Relaxed structures: I41/amd WB(001) on I-42m Cu2CdGeTe4(001)

4 cells of WB(001) on 1 of Cu2CdGeTe4(001), with [010] along [100]; the film is strained by −1.5% and −1.5% in the plane and +1.4% along its normal. The learned potential PET-MAD placed the film on the substrate, for up to three pairs of terminations. DFT then relaxed up to 6 Å on each side of the interface, with the rest of the substrate held and the rest of the film rigid, and the same atoms of each slab alone.

The interface (24 B, 4 Cd, 8 Cu, 4 Ge, 16 Te and 24 W atoms), relaxed in r2SCAN+rVV10:
80
Lattice="6.1527 0 0 0 6.1527 0 0 0 48" pbc="T T F"
Cu 3.08 0.031 6.54
Te 4.927 1.585 6.58
Te 1.264 4.595 6.582
Cd 3.074 3.067 8.155
Ge 6.15 6.15 8.271
Te 1.471 1.457 9.881
Te 4.674 4.692 9.879
Cu 3.076 0 11.213
Cu 0 3.076 11.213
Te 4.527 1.626 12.554
Te 1.626 4.527 12.554
Cd 0 0 14.198
Ge 3.076 3.076 14.198
Te 1.626 1.626 15.842
Te 4.527 4.527 15.842
Cu 3.076 0 17.182
Cu 0 3.076 17.182
Te 4.702 1.45 18.523
Te 1.45 4.702 18.523
Ge 0 0 20.167
Cd 3.076 3.076 20.167
Te 1.45 1.45 21.811
Te 4.702 4.702 21.811
Cu 3.076 0 23.151
Cu 0 3.076 23.151
Te 4.495 1.655 24.477
Te 1.585 4.562 24.496
Cd 6.084 0.077 26.177
Ge 3.042 3.079 26.188
Te 2.252 1.004 27.719
Te 5.037 4.022 27.734
Cu 6.046 1.719 28.428
B 6.138 0.048 30.047
B 0.028 3.108 30.128
B 3.082 6.151 30.136
B 3.086 3.11 30.168
W 1.591 1.567 30.469
W 4.618 4.628 30.467
W 4.604 1.562 30.605
W 1.537 4.647 30.601
W 3.073 0.037 32.437
W 6.151 0.043 32.407
W 6.149 3.101 32.427
W 3.071 3.108 32.451
B 1.538 1.572 33.11
B 4.61 1.573 33.103
B 1.534 4.649 33.091
B 4.614 4.649 33.105
B 1.532 0.035 34.162
B 4.617 0.03 34.162
B 1.531 3.108 34.176
B 4.613 3.112 34.174
W 3.074 1.567 34.891
W 6.149 1.568 34.884
W 3.073 4.651 34.889
W 6.151 4.653 34.882
W 1.535 0.032 36.674
W 4.611 0.032 36.674
W 1.535 3.108 36.674
W 4.611 3.108 36.674
B 3.075 1.57 37.386
B 6.151 1.57 37.386
B 3.075 4.646 37.386
B 6.151 4.646 37.386
B 1.537 1.569 38.469
B 4.613 1.569 38.469
B 1.537 4.645 38.469
B 4.613 4.645 38.469
W 3.074 0.032 39.12
W 6.151 0.032 39.12
W 3.074 3.108 39.12
W 6.151 3.108 39.12
W 1.536 1.57 40.961
W 4.612 1.57 40.961
W 1.536 4.646 40.961
W 4.612 4.646 40.961
B 3.075 0.031 41.455
B 6.151 0.031 41.455
B 3.075 3.107 41.455
B 6.151 3.107 41.455

The strained slab of I41/amd WB(001) alone (24 B and 24 W atoms), relaxed in r2SCAN+rVV10:
48
Lattice="6.1527 0 0 0 6.1527 0 0 0 25.6" pbc="T T F"
B 3.075 0.02 7.14
B 6.151 0.02 7.14
B 3.075 3.096 7.14
B 6.151 3.096 7.14
W 1.537 1.558 7.589
W 4.613 1.558 7.589
W 1.537 4.634 7.589
W 4.613 4.634 7.589
W 3.075 0.02 9.437
W 6.151 0.02 9.437
W 3.075 3.096 9.437
W 6.151 3.096 9.437
B 1.537 1.558 10.114
B 4.613 1.558 10.114
B 1.537 4.634 10.114
B 4.613 4.634 10.114
B 1.537 0.02 11.186
B 4.613 0.02 11.186
B 1.537 3.096 11.186
B 4.613 3.096 11.186
W 3.075 1.558 11.89
W 6.151 1.558 11.89
W 3.075 4.634 11.891
W 6.151 4.634 11.891
W 1.537 0.02 13.695
W 4.613 0.02 13.695
W 1.537 3.096 13.695
W 4.613 3.096 13.695
B 0 1.558 14.407
B 3.076 1.558 14.407
B 0 4.634 14.407
B 3.076 4.634 14.407
B 1.539 1.557 15.49
B 4.615 1.557 15.49
B 1.539 4.633 15.49
B 4.615 4.633 15.49
W 0 0.02 16.141
W 3.076 0.02 16.141
W 0 3.097 16.141
W 3.076 3.097 16.141
W 1.538 1.558 17.981
W 4.614 1.558 17.981
W 1.538 4.634 17.981
W 4.614 4.634 17.981
B 0 0.019 18.475
B 3.077 0.019 18.475
B 0 3.096 18.475
B 3.077 3.096 18.475
